Relaxed structures from a DFT study of an N dangling bond (backed by two Si) near the interface of Si2N2O on Si(001)

They can include metastable forms and reference structures, such as a clean host or a free molecule. Learned potentials proposed many of the starting structures, and made any amorphous part.

A reaction's end (H10N50O25Si161), relaxed in HSE06:
246
Lattice="11.5491 0 0 0 11.5491 0 -0.0578 0.2343 28.0609" pbc="T T T"
O 7.323 7.49 0.076
N 11.333 0.218 0.165
N 3.51 3.317 0.377
Si 9.51 3.921 0.735
Si 6.548 11.499 0.677
Si 5.867 7.641 0.848
Si 1.386 0.315 0.892
Si 5.101 3.696 0.947
Si 1.337 7.731 0.915
Si 9.709 0.099 0.98
Si 10.458 7.802 1.018
Si 2.084 4.008 1.149
Si 1.889 9.785 2.033
Si 5.824 1.81 2.125
Si 9.616 5.867 2.106
Si 5.958 9.65 2.092
Si 5.574 5.721 2.188
Si 9.539 2.061 2.251
Si 9.754 9.681 2.261
Si 1.675 2.069 2.413
Si 1.912 5.963 2.38
Si 3.892 9.753 3.373
Si 3.81 1.911 3.488
Si 7.631 5.816 3.454
Si 7.638 1.991 3.598
Si 11.468 5.768 3.614
Si 7.779 9.619 3.57
Si 0.093 9.739 3.619
Si 11.366 2.036 3.747
Si 3.821 5.93 3.698
Si 3.833 3.877 4.868
Si 7.67 3.938 4.902
Si 7.679 7.706 4.916
Si 11.531 7.761 4.923
Si 3.863 7.899 4.918
Si 3.826 11.588 4.885
Si 7.699 11.58 4.912
Si 11.515 0.069 5.014
Si 11.476 3.938 5.058
Si 1.927 0.069 6.297
Si 5.757 0.059 6.255
Si 1.931 3.892 6.273
Si 5.741 3.934 6.251
Si 9.539 3.934 6.342
Si 9.601 7.748 6.3
Si 1.923 7.786 6.275
Si 5.766 7.802 6.302
Si 9.579 11.591 6.335
Si 5.76 2.006 7.609
Si 1.94 5.825 7.611
Si 5.735 5.84 7.637
Si 1.923 1.994 7.652
Si 9.579 1.991 7.666
Si 9.586 5.839 7.692
Si 1.899 9.698 7.658
Si 5.763 9.724 7.665
Si 9.576 9.673 7.686
Si -0.02 1.999 8.994
Si 3.847 2.021 8.994
Si 7.656 2.003 9.014
Si 0.012 5.799 8.981
Si 3.823 5.816 9.014
Si 7.649 5.832 9.029
Si -0.02 9.69 9.021
Si 3.83 9.715 9.02
Si 7.658 9.72 9.055
Si 0.007 7.721 10.32
Si 3.826 7.754 10.33
Si -0.017 0.093 10.361
Si 3.838 0.126 10.365
Si 7.661 0.117 10.409
Si -0.004 3.897 10.396
Si 3.818 3.904 10.415
Si 7.663 3.9 10.413
Si 7.645 7.763 10.359
Si 9.616 7.727 11.634
Si 9.617 0.105 11.726
Si 1.913 0.164 11.72
Si 5.721 7.727 11.706
Si 1.919 7.758 11.692
Si 5.728 0.128 11.772
Si 1.895 3.897 11.813
Si 5.734 3.881 11.789
Si 9.615 3.892 11.762
Si 1.909 9.742 12.949
Si 9.631 9.654 12.945
Si 5.696 9.677 12.985
Si 5.748 5.817 13.11
Si 1.923 5.871 13.112
Si 9.579 5.859 13.057
Si 9.661 1.98 13.176
Si 1.89 1.994 13.258
Si 5.721 2.011 13.252
Si 7.671 9.544 14.199
Si 3.773 9.698 14.336
Si 0.006 9.827 14.277
Si 11.496 5.994 14.389
Si 7.736 1.942 14.521
Si 3.853 5.801 14.504
Si 7.677 5.779 14.461
Si -0.029 2.038 14.691
Si 3.789 1.982 14.703
Si 7.661 11.369 15.586
Si 3.776 7.804 15.715
Si 7.602 7.753 15.723
Si -0.016 8.001 15.667
Si 0.003 4.191 15.848
Si 7.819 3.893 15.894
Si 3.799 11.438 15.908
Si 11.446 11.491 15.942
Si 3.807 4 16.075
Si 9.556 8.229 16.901
Si 5.851 10.685 16.889
Si 5.655 8.171 17.049
Si 1.859 7.865 17.086
Si 5.895 3.658 17.217
Si 9.368 11.123 17.157
Si 9.732 4.431 17.309
Si 1.804 4.641 17.325
Si 1.837 11.099 17.266
O 9.29 1.002 18.002
N 1.696 6.302 18.027
N 1.92 9.442 17.986
N 9.104 9.596 18.036
N 6.086 2.186 18.252
H 10.052 3.361 18.274
O 5.325 7.251 18.409
O 1.508 3.49 18.477
Si 9.775 6.594 18.456
N 1.945 0.648 18.617
N 6.302 4.68 18.611
Si 6.16 0.49 18.721
N 8.269 7.168 19.083
Si 1.737 2.201 19.422
Si 5.498 5.965 19.405
Si 8.85 1.455 19.482
Si 6.641 3.254 19.495
Si 8.308 8.862 19.464
N 11.032 7.05 19.631
N 4.866 11.21 19.601
Si 3.326 0.339 19.72
Si 1.124 6.554 19.68
Si 1.679 9.453 19.692
N 7.497 0.478 19.872
H 7.903 6.688 19.898
O 6.824 9.393 19.931
N 3.376 2.047 19.975
N 8.242 3.013 19.954
N 4.109 5.128 19.993
O 0.105 9.659 20.036
N 2.116 7.906 20.344
O 10.122 1.171 20.441
N 2.551 10.616 20.625
Si 4.122 3.413 20.663
Si 10.861 8.405 20.707
O 5.713 3.117 20.834
N 1.348 5.309 20.778
O 6.268 6.466 20.804
Si 5.52 10.015 20.752
N 0.808 2.49 20.927
N 9.251 8.82 20.914
Si 3.003 5.476 21.241
N 4.736 8.59 21.439
Si 7.492 0.339 21.589
Si 10.845 2.071 21.583
Si 8.43 3.26 21.668
O 10.039 3.495 21.773
Si 1.349 3.894 21.782
Si 3.079 8.138 21.814
N 3.065 3.883 21.88
N 6.022 11.145 21.994
H 7.69 4.433 22.11
Si 5.919 7.433 22.086
O -0.04 8.171 22.182
Si 2.428 10.779 22.3
N 8.705 10.979 22.341
N 8.037 1.77 22.48
N 3.065 6.587 22.512
Si 8.696 9.294 22.457
N 7.207 8.435 22.703
O 1.087 11.467 22.818
O 3.617 11.715 22.773
N 2.574 9.254 23.009
Si 5.142 0.355 23.228
N 10.748 1.429 23.205
Si 9.137 0.723 23.401
N 5.142 2.068 23.376
H 6.017 2.569 23.426
N 0.792 4.247 23.414
N 5.393 6.347 23.44
H 6.853 8.735 23.607
Si 11.074 8.056 23.738
Si 0.811 1.111 23.884
O 7.946 6.029 23.866
N 10.513 6.483 23.942
N 9.729 9.128 23.902
N 2.183 2.16 23.973
Si 3.779 5.987 23.986
H 4.935 9.05 23.97
Si 3.846 2.629 24.305
Si 11.298 5.078 24.392
N 3.474 4.343 24.461
H 5.229 8.652 24.52
Si 6.525 5.952 24.605
Si 1.866 3.724 24.704
Si 2.117 9.355 24.661
Si 9.199 5.929 24.835
N 0.837 8.181 24.849
N 5.457 11.42 24.823
H 1.621 10.672 24.892
N 8.535 11.587 24.908
N 9.869 4.347 25.029
H 5.436 10.459 25.116
O 6.546 4.477 25.263
Si 9.208 10.046 25.268
O 0.552 0.73 25.442
N 3.214 6.852 25.38
O 6.437 7.121 25.746
N 0.742 5.454 25.804
Si 1.511 6.953 25.848
O 3.275 9.37 25.856
N 4.128 2.094 25.972
Si 5.43 1.015 26.082
O 8.077 9.195 26.088
N 6.879 1.979 26.169
O 8.906 6.689 26.241
N 9.797 1.748 26.349
O 10.411 10.494 26.275
Si 8.264 0.991 26.379
N 1.635 3.208 26.361
Si 10.976 0.48 26.541
Si 9.766 3.441 26.464
Si 6.888 3.638 26.63
Si 7.692 7.714 26.588
Si 3.487 7.976 26.674
Si 2.947 2.418 27.16
Si 0.814 4.402 27.261
N 8.384 3.9 27.388
N 1.947 7.589 27.402
O 5.457 11.687 27.465
O 5.8 4.237 27.62
N 10.795 4.014 27.7
O 4.68 8.044 27.725
H 9.993 8.168 27.668
O 2.423 0.996 27.805
N 8.147 0.288 28.009

A reaction's end (H10N50O25Si161), relaxed in HSE06:
246
Lattice="11.5491 0 0 0 11.5491 0 -0.0578 0.2343 28.0609" pbc="T T T"
O 7.324 7.495 0.074
N 11.334 0.222 0.163
N 3.511 3.321 0.375
Si 9.512 3.926 0.733
Si 6.549 11.503 0.675
Si 5.868 7.646 0.846
Si 1.387 0.318 0.89
Si 5.102 3.7 0.945
Si 1.338 7.735 0.913
Si 9.71 0.103 0.978
Si 10.459 7.806 1.017
Si 2.085 4.012 1.146
Si 1.89 9.788 2.03
Si 5.825 1.814 2.123
Si 9.617 5.871 2.104
Si 5.959 9.654 2.09
Si 9.54 2.065 2.249
Si 5.575 5.725 2.186
Si 9.755 9.685 2.26
Si 1.677 2.073 2.411
Si 1.913 5.967 2.378
Si 3.893 9.757 3.371
Si 3.811 1.915 3.486
Si 7.632 5.82 3.452
Si 7.639 1.995 3.595
Si 11.469 5.772 3.612
Si 7.78 9.623 3.568
Si 0.094 9.743 3.617
Si 11.367 2.04 3.745
Si 3.822 5.934 3.696
Si 3.828 0.043 4.883
Si 3.835 3.881 4.866
Si 7.671 3.943 4.9
Si 7.68 7.71 4.914
Si 11.533 7.765 4.921
Si 3.864 7.903 4.916
Si 7.7 11.584 4.91
Si 11.516 0.073 5.012
Si 11.477 3.942 5.056
Si 5.742 3.938 6.249
Si 1.928 0.073 6.295
Si 5.758 0.063 6.253
Si 1.932 3.896 6.271
Si 9.541 3.938 6.34
Si 1.924 7.79 6.273
Si 5.767 7.806 6.3
Si 9.602 7.752 6.298
Si 9.58 11.595 6.333
Si 5.761 2.01 7.607
Si 1.942 5.83 7.609
Si 5.736 5.844 7.635
Si 1.925 1.999 7.65
Si 9.58 1.995 7.664
Si 9.588 5.843 7.69
Si 1.9 9.702 7.656
Si 5.764 9.728 7.663
Si 9.577 9.678 7.684
Si -0.018 2.003 8.992
Si 3.849 2.026 8.992
Si 7.657 2.007 9.012
Si 0.013 5.803 8.979
Si 3.824 5.821 9.012
Si 7.65 5.836 9.027
Si -0.018 9.694 9.019
Si 3.831 9.719 9.018
Si 7.659 9.724 9.053
Si 0.008 7.725 10.318
Si 3.827 7.758 10.328
Si -0.016 0.097 10.359
Si 3.839 0.13 10.363
Si 7.662 0.121 10.407
Si -0.003 3.902 10.394
Si 3.819 3.908 10.413
Si 7.664 3.904 10.411
Si 7.646 7.768 10.357
Si 9.618 7.731 11.632
Si 9.618 0.109 11.724
Si 1.914 0.168 11.717
Si 5.722 7.731 11.704
Si 1.92 7.762 11.69
Si 5.729 0.133 11.77
Si 1.896 3.901 11.811
Si 5.736 3.885 11.787
Si 9.616 3.896 11.76
Si 1.91 9.746 12.947
Si 9.632 9.658 12.943
Si 5.698 9.682 12.983
Si 5.749 5.821 13.108
Si 1.924 5.875 13.11
Si 9.58 5.863 13.055
Si 9.662 1.984 13.174
Si 1.891 1.998 13.256
Si 5.722 2.015 13.25
Si 7.673 9.548 14.197
Si 3.775 9.702 14.334
Si 0.007 9.831 14.275
Si 11.498 5.998 14.387
Si 7.737 1.946 14.519
Si 3.854 5.805 14.501
Si 7.678 5.783 14.459
Si -0.028 2.042 14.689
Si 3.79 1.986 14.701
Si 7.662 11.373 15.584
Si 3.777 7.808 15.713
Si 7.603 7.757 15.721
Si -0.015 8.005 15.665
Si 0.004 4.195 15.846
Si 7.82 3.897 15.892
Si 3.8 11.442 15.906
Si 11.447 11.495 15.94
Si 3.808 4.005 16.073
Si 9.557 8.233 16.899
Si 5.852 10.689 16.887
Si 5.656 8.176 17.047
Si 1.86 7.869 17.084
Si 5.896 3.662 17.215
Si 9.369 11.127 17.155
Si 9.733 4.436 17.307
Si 1.805 4.646 17.323
Si 1.838 11.103 17.264
O 9.291 1.006 18
N 1.698 6.306 18.025
N 1.921 9.447 17.984
N 9.106 9.6 18.034
N 6.087 2.19 18.25
H 10.054 3.365 18.272
O 5.326 7.255 18.407
O 1.509 3.494 18.475
Si 9.776 6.598 18.454
N 1.946 0.653 18.615
N 6.303 4.684 18.609
Si 6.161 0.494 18.719
N 8.27 7.172 19.082
Si 1.738 2.206 19.42
Si 5.499 5.969 19.403
Si 8.851 1.459 19.48
Si 6.641 3.258 19.492
Si 8.309 8.867 19.462
N 11.033 7.054 19.629
N 4.867 11.215 19.599
Si 3.327 0.343 19.718
Si 1.125 6.559 19.678
Si 1.68 9.457 19.69
N 7.498 0.482 19.87
H 7.904 6.692 19.898
O 6.825 9.397 19.929
N 3.376 2.051 19.973
N 8.243 3.017 19.952
N 4.11 5.132 19.991
O 0.106 9.663 20.034
N 2.117 7.91 20.342
O 10.123 1.175 20.439
N 2.553 10.62 20.623
Si 4.123 3.418 20.661
Si 10.862 8.409 20.705
Si 5.521 10.019 20.75
O 5.714 3.121 20.832
N 1.349 5.313 20.776
O 6.269 6.47 20.801
N 0.809 2.495 20.925
N 9.252 8.825 20.913
Si 3.004 5.48 21.238
N 4.737 8.594 21.437
Si 7.493 0.343 21.586
Si 10.846 2.076 21.581
Si 8.431 3.265 21.666
O 10.04 3.499 21.77
Si 1.35 3.898 21.779
Si 3.08 8.143 21.812
N 3.066 3.887 21.878
N 6.023 11.149 21.991
H 7.691 4.438 22.107
Si 5.92 7.438 22.084
O -0.039 8.176 22.18
Si 2.428 10.784 22.298
N 8.706 10.984 22.34
N 8.038 1.775 22.478
N 3.066 6.591 22.51
Si 8.697 9.299 22.455
N 7.208 8.44 22.7
O 1.087 11.472 22.816
O 3.617 11.719 22.772
N 2.574 9.258 23.007
Si 5.143 0.36 23.225
N 10.748 1.433 23.203
Si 9.138 0.728 23.399
N 5.142 2.072 23.373
H 6.017 2.572 23.427
N 0.793 4.251 23.412
N 5.394 6.351 23.438
H 6.852 8.743 23.603
Si 11.075 8.06 23.736
Si 0.812 1.115 23.881
O 7.947 6.034 23.864
N 10.514 6.487 23.94
N 9.73 9.133 23.9
N 2.183 2.165 23.971
Si 3.779 5.991 23.984
H 4.932 9.053 23.981
Si 3.846 2.633 24.302
Si 11.299 5.082 24.389
N 3.475 4.348 24.46
H 5.235 8.652 24.524
Si 6.526 5.956 24.603
Si 1.866 3.729 24.703
Si 2.117 9.359 24.659
Si 9.2 5.934 24.833
N 0.838 8.185 24.848
N 5.461 11.425 24.82
H 1.62 10.676 24.889
N 8.536 11.592 24.906
N 9.87 4.352 25.027
H 5.458 10.463 25.111
O 6.547 4.481 25.26
Si 9.209 10.051 25.265
O 0.553 0.734 25.44
N 3.215 6.857 25.378
O 6.438 7.124 25.744
N 0.744 5.457 25.801
Si 1.512 6.956 25.846
O 3.273 9.375 25.855
N 4.129 2.097 25.969
Si 5.432 1.019 26.08
O 8.078 9.2 26.085
N 6.88 1.983 26.168
O 8.907 6.693 26.238
N 9.799 1.753 26.347
O 10.412 10.498 26.273
Si 8.265 0.996 26.377
N 1.637 3.212 26.359
Si 10.978 0.484 26.539
Si 9.767 3.446 26.462
Si 6.889 3.642 26.628
Si 7.693 7.718 26.585
Si 3.487 7.981 26.672
Si 2.948 2.422 27.158
Si 0.815 4.405 27.259
N 8.385 3.904 27.386
N 1.948 7.593 27.4
O 5.459 11.691 27.462
O 5.801 4.242 27.617
N 10.796 4.019 27.698
O 4.68 8.048 27.724
H 9.995 8.173 27.667
O 2.424 1 27.803
N 8.148 0.292 28.007
